Relaxed structures: amorphous Sn67Ge18Zn9Al6 oxide

A learned potential made each cell by melting and quenching, and DFT then relaxed it at 0 K.

A cell of the glass, with its volume free (Al2Ge6O64Sn23Zn3), relaxed in r2SCAN+rVV10:
98
Lattice="10.709 0 0 0 10.709 0 0 0 10.709" pbc="T T T"
O 5.788 4.191 0.007
O 2.094 1.118 0.072
O 7.561 9.672 0.11
O 10.639 2.966 0.222
Ge 5.91 10.242 0.186
O 4.559 9.017 0.626
Al 8.264 8.16 0.724
Sn 10.003 4.84 0.773
O 6.691 7.188 0.779
O 3.851 6.115 0.921
O 1.465 7.891 0.994
Sn 1.844 2.802 1.115
Ge 4.468 4.387 1.101
O 8.979 6.482 1.141
Al 10.703 8.846 1.241
Sn 2.718 9.664 1.203
O 6.012 0.58 1.587
O 1.088 4.812 1.735
O 8.852 1.189 1.804
O 3.673 3.081 1.947
O 0.81 10.223 1.92
O 8.423 4.043 1.963
Sn 7.291 5.816 2.21
O 9.25 8.701 2.204
O 3.226 0.435 2.341
Sn 2.102 6.508 2.3
O 5.598 4.726 2.505
O 1.183 2.315 2.921
O 3.004 8.287 2.947
Sn 4.934 0.892 3.182
Sn 8.396 2.44 3.306
O 6.082 7.015 3.43
O 3.065 5.362 3.575
Sn 0.695 0.528 3.731
O 8.567 6.358 3.714
O 0.672 6.963 3.732
O 6.514 2.019 3.934
Sn 9.6 8.109 4.106
O 9.559 1.16 4.265
Zn 2.487 3.515 4.335
O 4.906 9.795 4.265
Sn 4.892 5.59 4.382
Ge 3.308 8.773 4.624
O 3.993 1.845 4.695
O 9.254 3.697 4.722
O 8.049 9.245 4.743
O 10.636 9.654 4.807
O 2.371 10.34 4.8
O 6.587 4.502 4.908
Sn 6.282 8.409 4.878
O 4.448 7.46 5.28
O 1.338 2.039 5.397
O 1.105 4.704 5.438
Sn 8.308 5.377 5.436
Ge 0.952 6.459 5.512
O 4.113 4.237 5.67
Sn 5.547 2.77 5.84
O 9.941 6.88 5.838
O 2.089 7.859 5.823
Zn 9.063 10.682 5.813
O 7.152 6.891 6.165
Sn 2.741 0.924 6.312
Sn 10.605 3.175 6.305
O 6.622 1.019 6.472
O 6.024 9.116 6.73
O 9.609 1.583 6.96
O 9.088 4.578 7.098
O 3.454 9.821 7.239
O 4.291 1.707 7.267
O 6.614 3.507 7.44
Zn 7.894 1.897 7.632
O 1.163 6.49 7.621
Sn 5.347 10.688 7.737
O 1.591 1.257 7.908
Sn 7.096 7.885 7.912
Sn 2.24 8.319 7.926
O 0.474 9.269 7.858
O 8.316 9.76 7.889
O 0.698 3.994 8.111
Sn 10.042 5.709 8.407
O 8.996 7.417 8.474
Ge 9.709 9.214 8.796
O 6.256 6.185 8.887
Sn 2.123 5.138 9.043
O 3.333 6.868 8.989
Sn 6.959 4.258 9.192
O 5.725 8.711 9.154
Ge 1.39 0.398 9.357
O 7.782 2.298 9.533
O 10.287 0.268 9.641
O 5.405 0.595 9.595
O 8.785 4.813 9.766
O 2.191 9.539 9.766
O 0.498 5.826 10.062
Sn 5.019 7.205 10.291
O 2.962 3.938 10.361
O 9.812 8.609 10.47
Sn 9.169 1.583 10.686

A cell of the glass, with its volume free (Al2Ge6O64Sn23Zn3), relaxed in r2SCAN+rVV10:
98
Lattice="10.6725 0 0 0 10.6725 0 0 0 10.6725" pbc="T T T"
O 1.195 1.95 0.036
Sn 5.404 6.566 0.039
O 9.439 1.617 0.767
O 3.653 5.856 0.82
O 1.638 4.096 0.924
Sn 4.774 1.386 0.991
Al 0.081 2.952 0.989
Ge 9.514 10.511 1.127
O 7.778 10.399 1.171
O 6.268 8.167 1.299
O 3.218 10.473 1.302
O 6.532 5.478 1.383
O 9.044 8.094 1.463
O 1.569 8.564 1.474
O 4.425 3.258 1.734
Sn 0.139 7.173 1.859
O 9.319 5.59 2.301
Sn 7.717 6.828 2.303
Ge 1.729 10.154 2.339
Sn 2.94 4.843 2.373
O 1.858 1.276 2.6
O 10.463 10.333 2.593
O 5.56 0.638 2.65
O 7.651 2.8 2.785
O 10.56 3.105 2.765
Sn 5.973 3.982 2.762
O 1.398 6.011 2.993
Sn 5.884 9.385 3.135
O 4.191 8.291 3.163
O 4.634 5.315 3.575
Ge 1.235 2.432 3.716
Sn 9.067 4.124 3.74
O 10.353 7.697 3.812
O 2.638 3.479 3.883
O 7.256 5.163 3.912
O 6.856 7.685 3.935
O 7.638 10.317 3.872
Zn 9.35 9.358 4.051
O 1.95 9.735 4.082
Sn 7.216 1.552 4.43
O 5.519 2.688 4.463
Ge 0.503 6.439 4.828
Sn 3.376 8.426 4.943
O 10.388 4.884 4.997
Sn 5.925 6.147 5.144
O 5.131 9.772 5.092
O 0.55 1.892 5.192
O 8.432 2.972 5.309
O 2.217 6.718 5.367
O 9.921 10.233 5.649
Sn 1.278 0.151 5.744
Sn 3.916 3.029 5.679
O 3.151 1.065 5.978
O 4.584 7.284 6.192
O 4.985 4.746 6.307
O 10.428 7.131 6.339
O 7.2 0.723 6.354
O 2.415 4.064 6.443
O 7.467 5.987 6.469
O 2.328 9.185 6.499
Ge 6.096 9.987 6.534
O 7.465 8.905 6.839
Zn 8.259 4.173 6.889
Sn 3.245 5.728 7.06
O 4.873 2.349 7.448
Sn 8.952 10.466 7.429
Sn 0.803 8.222 7.556
O 0.525 10.265 7.66
Sn 8.11 7.217 7.874
O 5.022 10.056 7.876
Sn 3.664 0.828 8.026
O 1.955 1.9 8.225
O 7.45 3.165 8.309
O 2.146 6.963 8.296
O 9.545 8.559 8.33
O 9.732 1.482 8.47
O 9.075 5.588 8.492
O 0.898 4.471 8.76
O 3.671 4.646 8.884
Sn 5.534 3.529 8.984
O 7.714 0.12 9.075
Sn 0.777 0.624 9.344
O 6.103 5.383 9.302
O 2.602 10.226 9.294
O 6.95 7.723 9.47
Sn 2.282 3.385 9.668
Ge 10.292 5.18 9.663
Sn 8.284 2.122 9.807
O 3.968 2.152 9.916
O 4.036 7.91 10.096
Zn 2.397 6.707 10.245
Sn 6.918 9.47 10.358
Al 3.607 9.514 10.548
O 10.483 9.958 10.459
O 5.178 10.398 10.503
O 6.423 2.425 10.617
O 9.579 3.864 10.61
O 0.396 6.516 10.585

A cell of the glass, with its volume free (Al2Ge7O66Sn23Zn3), relaxed in r2SCAN+rVV10:
101
Lattice="10.6509 0 0 0 10.6509 0 0 0 10.6509" pbc="T T T"
O 6.226 9.296 0.08
O 1.544 3.094 0.226
Sn 0.818 9.172 0.183
Sn 3.907 10.142 0.349
O 0.685 5.512 0.382
Ge 8.179 2.743 0.55
Sn 0.482 1.562 0.931
O 6.181 5.481 0.922
O 2.05 0.069 1.003
O 9.27 7.062 0.961
Sn 5.727 7.409 0.952
O 4.182 3.605 1.233
O 8.604 4.45 1.227
Sn 2.417 4.624 1.221
Sn 8.093 9.931 1.181
O 4.941 0.666 1.5
O 10.202 10.084 1.642
O 6.743 2.828 1.768
Ge 9.885 5.564 1.777
O 4.344 8.62 1.828
O 9.367 2.076 1.91
O 3.411 6.247 2.014
O 1.299 8.236 2.041
O 7.122 8.383 2.248
Sn 4.823 2.35 2.595
O 0.545 4.579 2.553
Ge 2.881 7.904 2.717
O 7.401 0.227 2.805
Sn 7.144 4.614 2.766
O 1.12 1.666 2.899
Zn 5.524 10.226 3.039
O 5.926 6.449 3.311
O 2.869 3.976 3.363
O 8.854 5.584 3.366
Sn 0.982 10.263 3.389
O 2.933 9.618 3.5
Sn 8.693 1.45 3.708
O 5.47 3.909 3.722
Sn 4.202 5.443 3.915
O 4.57 1.096 4.094
O 7.884 3.246 4.238
Sn 1.061 3.55 4.223
O 9.832 10.535 4.24
O 9.157 7.822 4.275
Sn 7.121 7.881 4.276
O 3.054 7.077 4.356
O 0.911 8.684 4.835
O 5.539 9.311 4.811
O 10.043 2.444 5.079
O 0.713 5.548 5.107
O 1.692 0.49 5.248
Sn 3.515 10.365 5.298
Sn 9.389 6.04 5.38
O 7.773 1.096 5.582
O 7.342 6.402 5.663
O 4.688 5.488 5.849
Sn 9.808 9.143 5.754
O 1.809 3.082 5.95
Sn 1.694 7.222 5.995
O 7.813 9.019 5.976
Ge 8.264 2.857 6.069
Sn 6.491 10.406 6.433
O 8.831 4.496 6.6
O 4.698 0.664 6.66
Sn 0.645 1.608 6.651
O 6.539 2.994 6.735
O 10.337 7.362 6.729
O 2.99 8.855 6.654
Ge 5.349 4.246 6.861
O 10.236 10.481 7.207
Zn 6.594 6.871 7.36
O 9.312 2.207 7.597
O 3.839 3.613 7.563
O 2.728 6.517 7.64
O 5.753 8.631 7.691
O 1.926 1.211 8.108
O 7.338 10.541 8.248
Sn 3.805 1.575 8.264
Al 2.714 4.855 8.314
O 6.01 5.16 8.255
O 1.12 4.201 8.358
Zn 8.026 4.501 8.437
Sn 3.797 8.27 8.462
Sn 9.135 0.582 8.864
O 7.773 7.341 8.903
Al 6.986 8.983 9.125
O 4.19 10.349 9.056
O 9.498 5.418 9.283
O 0.221 7.905 9.443
O 4.857 2.263 9.702
O 7.219 3.478 9.848
Ge 0.187 4.249 9.798
O 4.955 7.238 9.757
Ge 9.328 7.161 9.789
O 0.167 0.349 9.943
O 3.403 4.963 9.944
O 8.697 9.239 10.032
O 9.809 2.827 10.185
Sn 5.307 4.154 10.203
O 2.687 8.639 10.166
O 8.054 1.002 10.617

A cell of the glass, with its volume free (Al2Ge6O64Sn23Zn3), relaxed in r2SCAN+rVV10:
98
Lattice="10.6394 0 0 0 10.6394 0 0 0 10.6394" pbc="T T T"
O 1.78 10.017 0.045
O 10.599 2.945 0.117
O 5.048 8.129 0.131
Sn 6.648 9.4 0.218
O 9.755 5.601 0.268
Ge 3.403 9.019 0.288
O 7.627 7.497 0.632
O 8.148 2.953 0.685
Sn 5.92 6.397 0.682
Sn 3.492 1.409 0.909
Ge 6.628 2.156 1.079
O 2.148 5.531 1.143
O 9.827 0.235 1.514
O 3.299 3.4 1.645
Sn 9.57 4.146 1.625
O 0.509 7.845 1.6
Sn 0.914 9.876 1.856
O 3.006 9.111 2.052
O 6.476 9.388 2.131
O 1.844 1.053 2.219
O 5.142 5.698 2.289
O 5.77 3.198 2.379
O 7.152 1.226 2.544
O 7.856 4.993 2.506
O 4.365 1.02 2.709
Sn 3.187 5.044 2.918
O 10.296 5.593 3.017
Zn 9.013 1.053 3.167
O 9.853 2.828 3.183
Al 0.685 7.093 3.237
Al 6.161 4.615 3.443
O 2.43 6.824 3.452
Ge 5.804 1.798 3.658
O 8.643 7.722 3.807
O 0.929 9.12 3.776
Sn 2.74 1.791 3.882
O 1.911 3.751 3.916
Ge 8.584 5.942 3.882
O 5.128 8.07 3.972
Sn 3.19 8.667 4.042
Sn 6.953 9.09 3.967
O 8.721 10.159 4.281
O 6.811 3.175 4.525
O 4.526 4.998 4.512
O 6.863 5.896 4.515
O 6.103 0.235 4.683
O 4.449 2.222 4.897
Sn 0.06 3.405 4.95
O 0.324 7.111 5.011
O 3.128 10.48 5.089
O 1.173 1.664 5.154
Sn 9.906 8.855 5.237
O 9.168 4.947 5.304
Sn 5.273 6.641 5.546
O 3.446 7.703 5.824
O 6.713 8.146 5.932
O 9.086 2.355 5.98
Sn 4.997 0.681 6.28
Sn 7.365 3.375 6.406
O 0.029 10.265 6.458
O 0.59 4.261 6.718
Sn 10.411 6.18 6.73
Sn 1.824 0.558 6.775
O 9.214 7.81 6.832
O 7.875 10.445 6.875
O 6.418 5.008 7.036
O 6.182 2.019 7.301
Sn 9.396 0.912 7.434
O 3.509 1.374 7.361
Ge 6.915 9.114 7.4
O 5.263 9.761 7.55
O 1.325 6.842 7.726
O 4.786 6.757 7.692
Sn 2.99 7.782 7.772
O 0.624 1.776 7.91
O 2.171 9.589 7.944
O 9.37 5.328 8.278
O 4.155 3.992 8.432
Ge 5.367 5.255 8.539
O 8.872 2.498 8.675
Sn 0.013 3.624 8.686
Zn 4.645 2.144 8.755
O 7.324 8.466 8.991
Zn 0.614 9.429 9.141
O 9.702 10.571 9.204
O 1.4 4.893 9.418
O 6.848 5.571 9.633
Sn 8.583 6.744 9.579
O 10.283 7.809 9.619
O 2.737 2.247 9.922
O 2.648 7.71 9.888
O 4.463 5.596 10.196
Sn 3.029 4.186 10.366
Sn 9.296 1.363 10.521
O 7.335 0.628 10.597
O 5.266 2.316 10.632
Sn 0.927 6.617 10.61
O 4.42 10.46 10.621

A cell of the glass, with its volume free (Al2Ge6O64Sn23Zn3), relaxed in r2SCAN+rVV10:
98
Lattice="10.6619 0 0 0 10.6619 0 0 0 10.6619" pbc="T T T"
O 4.018 3.838 0.229
O 2.958 6.66 0.306
O 2.701 1.243 0.387
O 8.1 2.316 0.438
O 9.206 10.207 0.391
O 8.415 7.903 0.631
Ge 7.584 9.482 0.633
Sn 2.126 3.32 0.723
Sn 9.882 1.4 0.82
O 0.133 3.282 1.12
O 6.037 5.357 1.175
O 0.736 0.008 1.322
Sn 6.191 3.199 1.274
Sn 10.441 8.631 1.294
O 5.26 1.567 1.446
O 0.118 6.312 1.633
Sn 9.445 4.822 1.861
Ge 2.277 0.506 2.093
O 2.611 4.578 2.306
O 1.614 8.351 2.319
O 7.081 9.874 2.265
O 3.705 10.143 2.362
O 2.407 2.219 2.495
Sn 1.963 6.403 2.455
O 7.685 3.745 2.567
O 9.29 1.165 2.687
O 8.355 6.153 2.937
Zn 5.481 0.471 2.967
O 5.227 3.994 3.22
Sn 6.426 5.654 3.224
O 9.721 8.789 3.199
O 5.995 7.573 3.432
O 9.956 3.875 3.73
O 1.676 0.015 3.848
O 3.425 7.019 3.778
Sn 2.92 8.993 3.833
Sn 8.466 10.226 3.797
Sn 3.428 3.312 3.935
Sn 8.477 2.499 4.003
O 7.064 0.974 4.163
O 1.165 5.917 4.296
Zn 9.188 7.204 4.303
O 4.345 1.633 4.546
O 1.533 3.049 4.847
O 4.692 9.544 4.83
Al 0.356 4.53 5.026
O 9.505 1.025 5.128
Sn 0.883 1.158 5.34
O 8.09 8.693 5.331
O 6.643 5.917 5.378
Sn 5.875 7.941 5.369
O 3.767 4.62 5.502
O 7.587 3.282 5.617
O 9.542 5.688 5.616
O 2.029 8.299 5.574
Sn 2.606 6.337 5.745
Sn 4.423 0.444 6.158
O 2.488 0.561 6.423
O 4.443 6.898 6.498
O 1.245 4.998 6.641
O 0.203 10.131 6.587
O 6.307 0.49 6.716
Ge 6.937 2.107 6.731
Sn 5.395 5.055 6.739
O 0.265 2.242 7.037
O 5.382 2.993 7.135
Ge 8.678 5.585 7.118
Al 8.219 8.729 7.175
O 6.459 8.474 7.27
Sn 1.916 9.312 7.322
O 3.986 9.475 7.432
O 7.168 4.983 7.845
O 8.755 7.169 7.917
Sn 10.024 0.7 8.046
O 8.13 1.997 8.015
O 2.053 7.391 8.088
Sn 0.861 3.819 8.207
O 9.585 4.418 8.15
O 8.741 9.949 8.232
O 4.293 4.991 8.516
O 4.249 1.04 8.716
Sn 5.271 8.919 8.894
O 1.434 10.522 8.894
Sn 4.407 2.984 9.02
O 2.315 2.893 9.184
Sn 8.251 3.425 9.435
O 10.242 2.033 9.554
Ge 2.987 0.201 9.683
O 1.169 5.143 9.748
Ge 1.612 6.859 9.724
O 5.886 7.147 9.664
O 6.222 3.456 9.841
Zn 7.965 6.727 9.852
O 6.508 9.941 10.033
O 3.67 9.303 10.074
O 0.497 8.091 10.191
Sn 4.688 5.762 10.421
O 8.616 5.03 10.636

A cell of the glass, with its volume free (Al2Ge6O65Sn23Zn4), relaxed in r2SCAN+rVV10:
100
Lattice="10.7561 0 0 0 10.7561 0 0 0 10.7561" pbc="T T T"
Sn 7.126 4.344 0.026
O 1.817 4.585 0.202
O 9.313 10.393 0.454
O 1.61 0.147 0.593
O 6.564 2.547 0.669
Sn 7.886 1.134 0.935
Zn 2.01 6.54 0.872
O 6.667 7.653 0.948
O 3.69 9.289 0.864
Sn 10.707 4.213 1.021
Al 4.706 10.75 1.048
O 1.165 8.423 1.066
O 0.155 2.175 1.229
O 8.665 3.992 1.353
Zn 10.031 8.721 1.358
O 6.415 10.641 1.4
O 0.044 6.156 1.651
O 6.46 4.981 1.928
O 3.543 6.682 2.165
Sn 5.514 6.711 2.266
Zn 7.096 9.102 2.275
Sn 2.21 9.69 2.266
O 3.604 0.477 2.392
O 8.774 1.168 2.762
Ge 7.854 4.402 2.912
O 8.833 8.694 2.905
O 10.463 3.829 3.074
Sn 10.692 1.778 3.254
O 5.535 8.475 3.28
O 0.678 10.523 3.429
O 8.535 5.845 3.589
Sn 10.55 5.886 3.643
O 1.824 5.389 3.66
O 7.282 3.121 3.918
O 2.171 8.382 3.864
Sn 3.585 1.48 4.027
O 1.69 2.303 4.095
O 5.215 5.76 4.119
Sn 3.352 6.762 4.285
O 5.577 1.319 4.511
Sn 7.822 1.292 4.594
O 10.449 7.688 4.598
Ge 8.77 8.58 4.734
O 3.828 3.322 4.785
O 7.647 10.09 4.792
O 3.255 10.475 4.878
O 9.838 1.653 5.141
Zn 5.783 9.098 5.106
Sn 1.889 4.089 5.201
Sn 0.944 9.395 5.207
O 10.554 4.834 5.455
O 7.438 7.696 5.492
O 4.506 7.543 5.822
Sn 5.464 2.793 5.921
O 7.486 4.728 5.916
O 2.464 5.914 5.963
Sn 6.112 6.223 5.952
O 9.849 9.325 6.191
O 1.321 0.327 6.418
O 7.188 1.921 6.453
Ge 9.12 4.763 6.498
O 5.039 4.496 6.769
O 2.089 8.69 6.803
O 5.322 9.882 6.816
Sn 3.376 10.447 6.83
Sn 0.102 1.776 7.049
O 1.589 3.218 6.95
O 4.264 1.61 7.149
O 9.407 3.256 7.439
O 9.106 6.178 7.511
Sn 2.343 6.898 7.708
O 9.315 0.628 7.863
O 5.981 6.379 7.988
Sn 9.627 9.317 8.239
Sn 7.895 2.076 8.335
O 0.823 5.688 8.316
Al 6.167 9.852 8.338
O 3.369 5.422 8.543
O 7.702 8.975 8.527
Ge 5.071 4.788 8.594
O 6.742 3.692 8.822
O 3.297 10.728 8.784
O 6.269 0.828 8.863
Ge 4.476 1.504 9.044
O 0.886 2.158 9.045
Sn 1.9 3.999 9.006
O 3.992 3.244 9.105
Ge 9.82 6.059 9.131
O 0.518 10.136 9.086
O 2.485 7.639 9.543
O 10.135 7.778 9.462
O 5.313 8.861 9.474
Sn 6.538 7.339 9.712
O 10.078 4.479 9.891
O 8.102 6.052 10.015
O 8.89 1.945 10.098
Sn 2.281 9.479 10.083
O 5.472 5.476 10.266
Sn 0 0.916 10.401
O 4.292 1.227 10.72
